Relaxed point defects in Ca2O3 (P2/c)

Each is one defect in a periodic cell, named by the atoms that it adds and removes. Nearby atoms may have rearranged, and its site needn't be the most stable one. Unless it was free, the lattice is the bulk crystal's, which may come from another functional.

Ca in place of one O atom (Ca49O71, charge -4), loosely relaxed in r2SCAN+rVV10:
120
Lattice="-0.1607 6.9123 -6.8588 -0.1607 -6.9123 -6.8588 -16.3324 0 0.0148" pbc="T T T"
Ca -8.491 0.019 -13.684
O -10.778 0.09 -13.535
O -14.304 -1.423 -12.067
O -8.448 -1.715 -11.968
O -2.625 -1.372 -11.985
Ca -10.804 -1.709 -11.945
Ca -16.558 1.345 -11.882
Ca -10.79 1.763 -11.892
O -13.039 -2.074 -11.608
O -13.146 1.413 -11.646
O -2.202 2.264 -11.438
O -1.194 3.015 -10.614
O -0.889 -0.392 -10.483
Ca -3.287 0.383 -10.54
Ca -3.356 -3.15 -10.415
Ca -8.399 -3.44 -10.26
Ca -8.379 0.043 -10.277
O -6.05 0.011 -10.332
Ca -8.405 3.449 -10.262
O -10.768 -3.45 -10.205
O -10.713 0.046 -10.249
Ca -13.436 3.163 -10.16
O -10.773 3.44 -10.183
Ca -13.628 -0.445 -10.006
O -15.951 0.219 -9.946
O -15.609 -3.18 -9.659
O -3.756 -1.36 -9.012
O -14.643 4.622 -8.979
O -3.785 2.006 -8.883
O -14.564 -2.427 -8.81
O -14.216 1.441 -8.685
Ca -6.034 -5.166 -8.573
Ca -5.988 -1.757 -8.592
O -8.316 -1.694 -8.584
Ca -10.626 -1.608 -8.555
Ca -5.995 1.702 -8.597
O -8.337 1.753 -8.553
Ca -0.225 2.108 -8.638
O -8.352 5.188 -8.55
Ca -10.718 -5.178 -8.467
O -8.367 -5.156 -8.541
Ca -0.359 -1.558 -8.451
O -2.507 1.379 -8.459
Ca -10.704 1.698 -8.456
Ca -10.682 5.159 -8.454
O -2.611 -2.129 -8.422
O -2.64 4.884 -8.409
O -12.949 2.048 -8.18
O -12.687 -1.166 -8.131
O -12.733 5.506 -8.059
O -12.796 -4.721 -7.95
Ca -15.059 -4.307 -7.486
O -0.521 -6.29 -7.174
O -0.811 0.288 -7.103
O -0.796 3.816 -7.122
Ca -3.246 -0.339 -6.995
Ca -3.509 6.64 -6.966
O -6.1 -3.444 -6.927
O -0.546 -3.341 -6.851
O -5.987 -0.043 -6.948
Ca -3.128 3.113 -6.912
O -5.987 3.461 -6.909
Ca -13.607 3.849 -6.857
Ca -13.219 -6.677 -6.782
Ca -2.79 -3.923 -6.762
Ca -8.33 -3.418 -6.826
Ca -12.781 -2.906 -6.794
Ca -8.274 0.027 -6.842
O -10.611 3.444 -6.751
Ca -8.314 3.466 -6.818
O -10.569 -3.297 -6.694
O -10.505 0.088 -6.694
Ca -13.556 0.267 -6.729
O -15.873 -0.372 -6.615
O -15.883 3.125 -6.633
O -15.738 6.669 -6.628
O -3.862 -2.244 -5.684
O -3.854 1.308 -5.67
O -3.859 -5.567 -5.593
O -3.743 4.865 -5.507
O -14.157 -4.718 -5.333
O -14.06 -1.581 -5.302
O -14.061 2.063 -5.261
Ca -5.906 -5.129 -5.215
Ca -5.971 -1.698 -5.204
Ca -0.127 1.332 -5.17
Ca -5.941 1.762 -5.176
Ca -5.965 5.212 -5.172
O -8.292 -5.162 -5.116
O -8.253 -1.692 -5.07
O -2.654 -1.545 -5.085
Ca -10.622 1.761 -5.081
O -8.27 1.755 -5.098
Ca -0.12 4.784 -5.082
Ca -0.216 -2.001 -4.956
Ca -10.525 -1.616 -5.024
O -2.427 2.118 -4.947
O -12.859 1.298 -4.777
O -12.756 -2.047 -4.732
O -1.068 3.1 -3.993
O -1.087 -0.254 -3.719
Ca -3.224 0.284 -3.666
O -5.864 -3.432 -3.452
Ca -3.342 -3.162 -3.534
O -5.889 0.009 -3.485
O -5.866 3.481 -3.486
Ca -8.224 0.044 -3.375
O -10.578 0.022 -3.322
Ca -13.186 3.014 -3.256
Ca -13.218 -0.472 -3.163
O -15.326 0.412 -3.097
O -15.492 -2.992 -2.994
Ca -0.546 1.771 -2.364
O -14.372 1.156 -2.207
O -3.707 -1.393 -2.107
O -3.689 2.071 -2.075
Ca -0.185 -1.263 -1.796
Ca -5.905 -1.743 -1.745
O -2.54 1.306 -1.552
O -5.868 -0.068 -0.098

Ca in place of one O atom (Ca49O71, charge +1, atomic moments summing to 0.9 μB), loosely relaxed in r2SCAN+rVV10:
120
Lattice="-0.1607 6.9123 -6.8588 -0.1607 -6.9123 -6.8588 -16.3324 0 0.0148" pbc="T T T"
Ca -8.462 -0.01 -13.697
O -10.806 0.023 -13.627
O -14.305 -1.377 -12.098
Ca -0.47 1.515 -12.109
Ca -10.769 -1.729 -11.973
O -8.457 -1.728 -11.962
O -8.395 1.696 -11.951
O -2.645 -1.443 -11.879
Ca -10.675 1.663 -11.84
O -12.992 -1.956 -11.738
O -12.923 1.605 -11.733
O -0.966 -0.243 -10.62
O -0.986 3.157 -10.484
Ca -3.348 -3.174 -10.42
Ca -3.367 0.271 -10.413
Ca -8.421 -3.463 -10.259
Ca -13.343 -0.143 -10.257
O -5.993 -0.001 -10.332
O -10.863 -3.468 -10.204
O -10.821 -0.042 -10.175
Ca -8.363 -0.014 -10.23
O -15.996 0.363 -10.151
Ca -13.825 3.124 -10.232
O -10.665 3.47 -10.196
Ca -8.354 3.454 -10.245
O -15.975 -3.193 -9.941
O -14.203 -1.852 -9.016
O -3.818 -1.42 -8.942
O -3.774 1.984 -8.868
Ca -0.397 -1.329 -8.712
O -14.256 1.331 -8.691
O -14.205 4.9 -8.67
Ca -6.033 -1.761 -8.592
Ca -6.023 1.702 -8.592
Ca -0.251 1.992 -8.577
Ca -6.036 5.161 -8.579
Ca -10.685 -5.236 -8.493
O -8.364 -5.173 -8.544
Ca -10.695 -1.713 -8.498
O -8.372 -1.734 -8.55
O -8.368 1.715 -8.53
Ca -10.714 1.754 -8.503
Ca -10.721 5.189 -8.494
O -8.361 5.18 -8.539
O -2.562 -2.038 -8.444
O -2.513 1.335 -8.416
O -2.551 4.841 -8.437
O -12.984 2.005 -8.29
O -13.013 -4.707 -8.156
O -13.038 -1.704 -8.087
Ca -14.938 -3.306 -7.518
O -0.758 0.218 -7.056
O -0.819 3.724 -7.052
Ca -3.071 -3.744 -6.95
O -0.676 -3.455 -6.994
Ca -3.315 -0.294 -6.955
Ca -3.173 3.146 -6.951
Ca -3.295 6.575 -6.954
O -5.956 -3.459 -6.894
O -5.913 -0.016 -6.893
O -5.959 3.435 -6.905
O -10.552 -3.458 -6.752
Ca -8.277 -3.454 -6.808
O -10.758 -0.023 -6.754
Ca -8.313 -0.004 -6.84
Ca -13.409 0.21 -6.751
O -10.741 3.453 -6.791
Ca -8.321 3.456 -6.829
Ca -13.435 3.752 -6.789
Ca -13.628 -6.51 -6.659
O -15.798 -0.462 -6.653
O -15.825 3.146 -6.644
O -15.922 6.631 -6.637
Ca -12.623 -3.393 -6.266
O -14.605 -4.445 -5.619
O -3.737 -5.52 -5.536
O -3.715 -2.069 -5.499
O -3.729 1.43 -5.491
O -3.743 4.827 -5.502
O -14.018 -1.546 -5.259
O -14.097 2.05 -5.289
Ca -5.935 -5.163 -5.173
Ca -5.939 -1.726 -5.177
Ca -16.428 1.417 -5.177
Ca -5.963 1.763 -5.173
Ca -5.969 5.182 -5.172
Ca -0.22 -2.03 -5.094
O -8.239 -1.691 -5.093
Ca -10.618 1.735 -5.076
O -8.297 1.721 -5.12
Ca -16.441 4.9 -5.13
O -2.548 -4.861 -4.953
Ca -10.503 -1.64 -4.952
O -2.483 -1.402 -4.992
O -2.447 2.001 -4.995
O -12.864 1.382 -4.779
O -12.769 -1.998 -4.546
O -0.755 3.171 -3.695
O -0.759 -0.242 -3.602
O -5.795 -3.454 -3.453
Ca -3.225 -3.187 -3.502
O -5.806 0.014 -3.473
Ca -3.286 0.264 -3.539
O -5.879 3.468 -3.468
Ca -8.193 0.022 -3.367
Ca -13.189 3.241 -3.407
Ca -13.423 -0.246 -3.258
O -10.593 0.026 -3.321
O -15.719 0.246 -3.239
O -15.878 -3.149 -3.143
O -3.653 -1.446 -2.053
O -3.685 2.1 -2.085
Ca -0.368 1.828 -1.904
O -14.127 1.591 -1.789
Ca -0.076 -1.469 -1.683
Ca -5.874 1.723 -1.718
O -2.528 1.336 -1.586
O -12.835 -1.297 -1.283
O -0.75 0.254 -0.254
O -5.751 -0.021 -0.039

Ca in place of one O atom (Ca49O71, charge -1, atomic moments summing to 0.9 μB), loosely relaxed in r2SCAN+rVV10:
120
Lattice="-0.1607 6.9123 -6.8588 -0.1607 -6.9123 -6.8588 -16.3324 0 0.0148" pbc="T T T"
Ca -8.458 0.017 -13.678
O -10.78 0.081 -13.581
O -14.287 -1.345 -12.146
Ca -1.034 1.233 -12.129
Ca -10.762 -1.76 -11.957
O -8.404 -1.713 -11.967
O -8.444 1.738 -11.971
Ca -10.824 1.745 -11.904
O -2.529 -1.248 -11.843
O -13.126 1.677 -11.788
Ca -3.133 -3.139 -10.417
O -0.728 -0.243 -10.405
Ca -3.637 0.262 -10.422
O -15.784 0.549 -10.354
Ca -8.388 -3.453 -10.273
Ca -8.402 0.003 -10.268
O -5.979 0.011 -10.321
O -10.788 -3.459 -10.22
Ca -13.359 -0.156 -10.244
O -10.776 -0.009 -10.198
Ca -8.352 3.465 -10.237
O -10.597 3.392 -10.077
O -15.88 -3.148 -10.037
Ca -12.812 3.398 -9.799
O -15.665 3.911 -9.759
O -3.862 2.082 -8.977
O -3.746 -1.501 -8.902
O -14.58 4.577 -8.95
O -14.143 -1.975 -8.723
O -14.102 1.502 -8.737
Ca -0.374 2.096 -8.737
Ca -16.459 -4.945 -8.588
Ca -6.012 -1.766 -8.617
O -8.319 -1.727 -8.563
Ca -6.029 1.724 -8.573
Ca -10.67 -5.193 -8.532
O -8.324 -5.156 -8.55
Ca -10.651 -1.713 -8.504
Ca -16.458 -1.473 -8.488
O -2.633 1.399 -8.51
O -8.291 1.703 -8.528
O -2.579 4.789 -8.498
O -8.258 5.19 -8.537
O -2.458 -2.084 -8.43
Ca -10.591 1.674 -8.381
Ca -10.579 5.246 -8.447
O -12.929 -4.855 -8.208
O -12.878 -1.371 -8.223
O -12.68 5.409 -8.182
O -12.85 1.937 -8.016
O -0.883 0.374 -7.201
Ca -3.244 6.547 -7.108
Ca -3.382 -3.755 -7.035
O -0.716 -3.323 -7.004
Ca -3.201 -0.272 -7.011
Ca -3.275 3.165 -6.984
O -0.907 3.769 -7.042
O -5.903 -3.46 -6.917
O -5.865 -0.005 -6.925
O -5.824 3.464 -6.89
Ca -13.16 -6.731 -6.826
O -10.665 -3.414 -6.81
Ca -8.324 -3.446 -6.831
O -10.543 -0.021 -6.756
Ca -8.239 -0.006 -6.812
Ca -8.256 3.462 -6.812
Ca -13.622 3.811 -6.847
Ca -13.079 -3.133 -6.651
Ca -13.647 0.183 -6.68
O -10.527 3.427 -6.73
O -16.017 6.673 -6.652
O -15.999 -0.294 -6.598
O -15.926 3.167 -6.636
O -15.826 -4.078 -6.531
O -4.018 -5.732 -5.774
O -3.707 -2.037 -5.573
O -14.424 -1.665 -5.453
O -3.706 1.417 -5.542
O -3.615 4.962 -5.447
Ca -6.022 -5.105 -5.152
Ca -5.901 -1.7 -5.174
Ca -0.163 1.444 -5.19
Ca -5.911 1.768 -5.15
O -14.127 2.033 -5.248
Ca -5.917 5.207 -5.199
O -2.955 -4.953 -5.087
Ca -0.278 -2.028 -5.055
O -8.191 -1.735 -5.113
O -2.499 -1.343 -5.071
Ca -10.625 1.712 -5.071
O -8.215 1.735 -5.117
Ca -16.395 4.917 -5.114
Ca -10.521 -1.639 -5.032
O -2.464 2.066 -5.046
O -12.867 4.898 -4.853
O -12.913 1.298 -4.755
O -12.585 -2.151 -4.639
Ca -14.921 -4.364 -4.494
O -0.978 -3.942 -3.957
O -0.682 3.175 -3.661
Ca -3.088 -3.2 -3.618
O -0.833 -0.255 -3.635
Ca -3.176 0.321 -3.579
O -5.838 -3.451 -3.49
O -5.768 0.025 -3.493
O -5.868 3.488 -3.498
Ca -8.161 0.02 -3.401
Ca -13.51 -0.533 -3.301
O -10.431 0.04 -3.347
Ca -13.327 3.156 -3.328
O -15.812 0.264 -3.248
O -3.622 -1.436 -2.182
O -3.679 2.112 -2.183
O -13.977 1.348 -1.859
Ca -5.834 -1.75 -1.769
Ca -0.156 -1.442 -1.715
Ca -5.865 1.701 -1.735
O -2.442 1.469 -1.644
O -0.81 0.265 -0.409
O -5.811 -0.063 -0.108

Ca in place of one O atom (Ca49O71, charge -3, atomic moments summing to 0.9 μB), loosely relaxed in r2SCAN+rVV10:
120
Lattice="-0.1607 6.9123 -6.8588 -0.1607 -6.9123 -6.8588 -16.3324 0 0.0148" pbc="T T T"
Ca -8.486 0.028 -13.66
O -15.888 -0.141 -13.507
O -10.781 0.094 -13.504
Ca -13.214 0.157 -13.494
O -8.434 -1.724 -11.959
Ca -6.114 -1.686 -12.005
O -14.336 -1.405 -12.044
O -2.615 -1.33 -11.993
O -8.447 1.756 -11.951
Ca -10.769 -1.717 -11.914
Ca -16.529 1.369 -11.856
Ca -10.762 1.764 -11.85
O -13.014 -1.965 -11.65
O -13.111 1.443 -11.593
O -2.176 2.27 -11.416
O -1.173 3.042 -10.604
Ca -3.3 -3.153 -10.46
Ca -3.274 0.387 -10.525
O -0.868 -0.379 -10.449
Ca -8.361 0.029 -10.261
O -6.027 0.009 -10.316
O -10.795 -3.448 -10.187
Ca -8.408 -3.437 -10.227
O -10.698 0.044 -10.22
Ca -13.412 3.219 -10.156
O -10.767 3.451 -10.173
Ca -8.39 3.455 -10.245
Ca -13.599 -0.408 -9.956
O -15.921 0.221 -9.922
O -15.534 -3.26 -9.577
O -3.717 -1.403 -9.015
O -14.616 4.71 -9.001
O -3.808 2.024 -8.909
O -14.51 -2.495 -8.718
O -14.218 1.474 -8.663
Ca -0.232 2.116 -8.659
Ca -5.972 -1.767 -8.595
O -8.309 -1.701 -8.563
Ca -6.007 1.689 -8.592
Ca -10.735 -5.18 -8.461
O -8.376 -5.171 -8.536
Ca -6.043 -5.149 -8.535
Ca -10.631 -1.597 -8.512
O -8.332 1.748 -8.542
O -8.337 5.192 -8.531
O -2.578 -2.174 -8.409
Ca -0.302 -1.612 -8.431
O -2.536 1.42 -8.442
Ca -10.703 1.692 -8.428
O -2.607 4.895 -8.413
Ca -10.65 5.124 -8.437
O -12.938 2.064 -8.178
O -12.935 -4.954 -8.113
O -12.685 -1.16 -8.079
O -12.697 5.512 -8.049
Ca -15.115 -4.577 -7.556
O -0.597 -6.28 -7.171
O -0.848 0.286 -7.168
O -0.834 3.814 -7.102
Ca -3.195 -0.371 -7.037
Ca -3.256 3.164 -6.969
O -6.1 -3.431 -6.904
O -5.939 -0.043 -6.938
O -5.925 3.455 -6.889
Ca -13.598 3.868 -6.876
Ca -3.504 6.671 -6.949
Ca -8.342 -3.43 -6.82
O -0.461 -3.382 -6.804
Ca -12.874 -2.997 -6.84
Ca -8.244 0.016 -6.823
Ca -8.289 3.455 -6.813
Ca -2.737 -3.915 -6.723
O -10.63 -3.362 -6.718
O -10.466 0.086 -6.684
Ca -13.593 0.268 -6.688
O -15.865 3.19 -6.681
O -10.582 3.443 -6.727
O -15.933 -0.327 -6.584
O -3.897 1.251 -5.7
O -3.844 -5.532 -5.577
O -3.781 -2.179 -5.622
O -3.727 4.893 -5.508
O -14.096 -1.631 -5.375
O -14.112 -4.713 -5.345
Ca -0.313 1.492 -5.32
O -14.015 2.144 -5.283
Ca -5.906 -5.134 -5.203
Ca -5.958 -1.718 -5.212
O -8.255 -1.707 -5.067
O -2.567 -1.49 -5.056
Ca -10.603 1.742 -5.079
O -8.257 1.756 -5.074
Ca -5.973 1.781 -5.14
O -2.703 1.956 -5.094
Ca -0.133 4.817 -5.067
Ca -10.547 -1.631 -5.042
Ca -0.124 -2.003 -4.947
O -12.782 -1.979 -4.769
O -12.857 1.336 -4.76
O -1.055 3.163 -4.009
O -15.339 0.391 -3.665
O -1.052 -0.195 -3.58
Ca -3.334 0.254 -3.62
O -5.852 -3.428 -3.453
Ca -3.326 -3.164 -3.536
O -5.855 0.016 -3.477
O -5.884 3.475 -3.485
Ca -8.228 0.024 -3.369
O -10.584 0.002 -3.311
Ca -13.162 3.096 -3.312
Ca -13.086 -0.381 -3.1
O -15.48 -2.944 -2.967
O -14.84 0.85 -2.414
Ca -0.629 1.817 -2.444
O -3.701 -1.414 -2.076
O -3.718 2.092 -2.133
Ca -5.903 -1.744 -1.742
Ca -0.147 -1.274 -1.694
O -2.587 1.335 -1.558
O -5.856 -0.067 -0.09

O in place of one Ca atom (Ca47O73, charge -2), loosely relaxed in r2SCAN+rVV10:
120
Lattice="-0.1607 6.9123 -6.8588 -0.1607 -6.9123 -6.8588 -16.3324 0 0.0148" pbc="T T T"
O -11.561 0.049 -13.483
O -14.258 -1.426 -12.109
Ca -10.702 -1.665 -11.998
Ca -0.307 1.45 -11.998
Ca -10.721 1.695 -11.972
O -2.601 -1.424 -11.866
O -12.991 -2.055 -11.625
O -13.056 1.46 -11.64
O -0.881 -0.303 -10.513
O -0.885 3.163 -10.504
Ca -3.365 -3.177 -10.406
Ca -8.394 -0.007 -10.385
O -5.986 0.001 -10.352
Ca -3.3 0.277 -10.408
Ca -8.373 3.445 -10.288
O -10.847 -3.484 -10.212
Ca -13.453 -0.282 -10.191
O -10.804 -0.007 -10.227
Ca -13.466 3.191 -10.163
O -10.845 3.437 -10.22
O -15.912 -3.163 -10.058
O -15.903 0.298 -10.068
O -3.783 -1.413 -8.927
O -3.775 2.005 -8.908
O -14.179 -2.047 -8.703
O -14.178 1.399 -8.7
O -14.21 4.865 -8.704
O -8.33 5.033 -8.712
Ca -0.219 -4.886 -8.595
Ca -6.033 -1.758 -8.629
O -8.35 -1.715 -8.552
Ca -16.516 -1.439 -8.568
O -8.35 1.697 -8.551
Ca -6.032 1.728 -8.633
Ca -16.508 2.021 -8.57
Ca -10.662 -1.771 -8.539
Ca -10.663 1.724 -8.518
O -2.526 4.836 -8.461
Ca -10.636 5.183 -8.507
Ca -10.633 -5.263 -8.447
O -2.525 -2.056 -8.448
O -2.501 1.389 -8.443
O -12.954 -4.879 -8.219
O -12.915 -1.42 -8.216
O -12.924 2.04 -8.208
O -12.958 5.521 -8.203
O -0.835 -6.599 -7.091
O -0.816 -3.156 -7.093
O -0.794 0.295 -7.089
O -0.797 3.746 -7.081
Ca -3.243 -3.758 -6.976
Ca -3.231 -0.29 -6.973
Ca -3.208 3.163 -6.973
Ca -3.261 6.615 -6.974
Ca -8.311 -3.547 -6.854
O -5.902 -3.484 -6.919
Ca -8.313 -0.007 -6.853
O -5.893 -0.009 -6.92
O -5.906 3.446 -6.921
Ca -8.308 3.545 -6.857
O -9.943 6.812 -6.915
O -10.723 -3.474 -6.788
O -10.737 0.001 -6.789
O -10.732 3.48 -6.792
Ca -13.612 -6.588 -6.745
Ca -13.398 -3.176 -6.741
Ca -13.396 0.282 -6.745
Ca -13.376 3.763 -6.74
O -15.842 -3.761 -6.641
O -15.823 -0.308 -6.626
O -15.818 3.154 -6.628
O -15.881 6.612 -6.616
O -3.68 -5.485 -5.481
O -3.706 -2.042 -5.518
O -3.702 1.411 -5.502
O -3.694 4.848 -5.503
O -14.113 -1.404 -5.273
O -14.099 2.051 -5.275
Ca -5.974 -5.239 -5.238
O -14.161 -4.806 -5.24
O -8.274 -1.711 -5.156
Ca -5.957 -1.733 -5.189
O -8.276 1.704 -5.159
Ca -5.955 1.752 -5.173
Ca -5.974 5.241 -5.25
Ca -0.12 -2.031 -5.147
Ca -10.583 -1.735 -5.079
Ca -16.436 1.433 -5.139
Ca -10.586 1.745 -5.071
Ca -16.445 4.879 -5.125
O -8.25 -5.055 -5.011
O -2.429 -4.839 -4.991
O -2.451 -1.414 -5.015
O -2.441 2.043 -5.013
O -8.241 5.036 -5
O -12.843 -2.023 -4.795
O -12.843 1.409 -4.791
O -0.734 -0.299 -3.663
O -0.728 3.154 -3.663
O -5.749 -3.451 -3.494
Ca -3.228 -3.191 -3.546
O -5.826 -0.003 -3.489
Ca -3.153 0.28 -3.536
O -5.752 3.469 -3.495
Ca -8.222 3.443 -3.422
Ca -13.32 -0.282 -3.305
O -10.65 -0.018 -3.343
Ca -8.229 -0.003 -3.316
Ca -13.286 3.169 -3.312
O -15.75 -3.147 -3.189
O -15.76 0.294 -3.199
O -3.618 -1.434 -2.093
O -3.636 2.04 -2.084
O -14.06 1.429 -1.874
O -8.176 1.859 -1.836
Ca -5.893 -1.688 -1.709
Ca -0.059 -1.441 -1.726
Ca -5.896 1.65 -1.711
O -2.378 1.403 -1.593
O -5.419 -0.007 -0.07

O in place of one Ca atom (Ca47O73, charge -1, atomic moments summing to 0.9 μB), relaxed in r2SCAN+rVV10:
120
Lattice="-0.1607 6.9123 -6.8588 -0.1607 -6.9123 -6.8588 -16.3324 0 0.0148" pbc="T T T"
O -11.435 0.052 -13.498
O -14.259 -1.428 -12.122
Ca -0.317 1.45 -12
Ca -10.703 -1.746 -11.936
O -2.606 -1.423 -11.863
Ca -10.74 1.802 -11.883
O -13.033 1.431 -11.677
O -12.993 -2.053 -11.637
O -0.88 -0.301 -10.513
O -0.869 3.171 -10.497
Ca -3.361 -3.177 -10.399
Ca -8.39 -0.014 -10.368
O -6.006 0.013 -10.359
Ca -3.292 0.278 -10.398
O -10.836 -3.476 -10.215
Ca -13.473 -0.289 -10.194
O -10.804 -0.006 -10.248
Ca -13.53 3.173 -10.172
O -10.833 3.441 -10.225
O -15.907 -3.165 -10.06
O -15.901 0.298 -10.071
O -3.784 -1.412 -8.918
O -3.778 2.01 -8.902
O -14.174 -2.046 -8.704
O -14.182 1.398 -8.71
O -14.174 4.89 -8.68
O -8.367 5.042 -8.704
Ca -0.224 -4.89 -8.596
Ca -6.032 -1.751 -8.633
Ca -16.522 -1.443 -8.57
O -8.357 1.707 -8.56
Ca -6.029 1.725 -8.625
Ca -16.52 2.013 -8.567
Ca -10.655 5.082 -8.596
Ca -10.629 -5.188 -8.517
Ca -10.664 -1.755 -8.526
O -8.357 -1.711 -8.549
Ca -10.667 1.699 -8.509
O -2.533 4.846 -8.454
O -2.525 -2.053 -8.443
O -2.505 1.394 -8.439
O -12.94 -4.9 -8.217
O -12.913 -1.414 -8.217
O -12.925 2.039 -8.223
O -12.912 5.532 -8.198
O -0.836 -6.6 -7.09
O -0.806 -3.161 -7.088
O -0.792 0.29 -7.085
O -0.795 3.743 -7.084
Ca -3.231 -3.753 -6.969
Ca -3.225 -0.287 -6.965
Ca -3.201 3.167 -6.965
Ca -3.27 6.624 -6.963
Ca -8.304 -3.535 -6.865
O -5.92 -3.477 -6.912
Ca -8.292 -0.002 -6.853
O -5.9 -0.012 -6.917
O -5.93 3.461 -6.922
O -9.918 6.779 -6.917
Ca -13.636 -6.604 -6.762
O -10.719 -3.479 -6.788
Ca -13.408 -3.176 -6.753
O -10.719 0.005 -6.795
Ca -13.431 0.283 -6.752
O -10.734 3.479 -6.799
Ca -8.309 3.529 -6.847
Ca -13.387 3.75 -6.744
O -15.831 -3.765 -6.638
O -15.819 -0.309 -6.627
O -15.815 3.152 -6.634
O -15.883 6.612 -6.618
O -3.684 -5.475 -5.467
O -3.71 -2.04 -5.509
O -3.702 1.414 -5.494
O -3.701 4.85 -5.496
Ca -5.97 -5.24 -5.252
O -14.143 -4.838 -5.259
O -14.099 -1.417 -5.27
O -14.101 2.047 -5.276
O -8.279 -1.718 -5.151
Ca -5.954 -1.724 -5.182
O -8.279 1.709 -5.157
Ca -5.949 1.753 -5.177
Ca -5.971 5.239 -5.239
Ca -0.123 -2.026 -5.149
Ca -10.586 -1.704 -5.109
Ca -16.443 1.435 -5.138
Ca -10.587 1.736 -5.078
Ca -0.123 4.877 -5.142
O -8.29 -5.06 -5.02
O -2.429 -4.834 -4.982
O -2.452 -1.417 -5.009
O -2.441 2.045 -5.008
O -8.257 5.044 -5.006
O -12.836 -2.049 -4.785
O -12.841 1.41 -4.798
O -0.729 -0.298 -3.661
O -0.724 3.155 -3.66
O -5.777 -3.453 -3.49
Ca -3.221 -3.184 -3.536
O -5.848 0.005 -3.476
Ca -3.142 0.283 -3.529
O -5.762 3.468 -3.494
Ca -8.173 -3.467 -3.432
Ca -8.187 3.451 -3.423
Ca -13.327 -0.284 -3.317
O -10.645 -0.023 -3.33
Ca -8.23 0.007 -3.335
Ca -13.325 3.165 -3.319
O -15.732 -3.146 -3.187
O -15.752 0.29 -3.2
O -3.626 -1.428 -2.085
O -3.639 2.042 -2.074
O -14.052 1.422 -1.873
O -8.186 1.861 -1.839
Ca -5.887 -1.679 -1.706
Ca -0.066 -1.444 -1.727
Ca -5.892 1.66 -1.703
O -2.38 1.407 -1.586
O -5.433 -0.008 -0.063
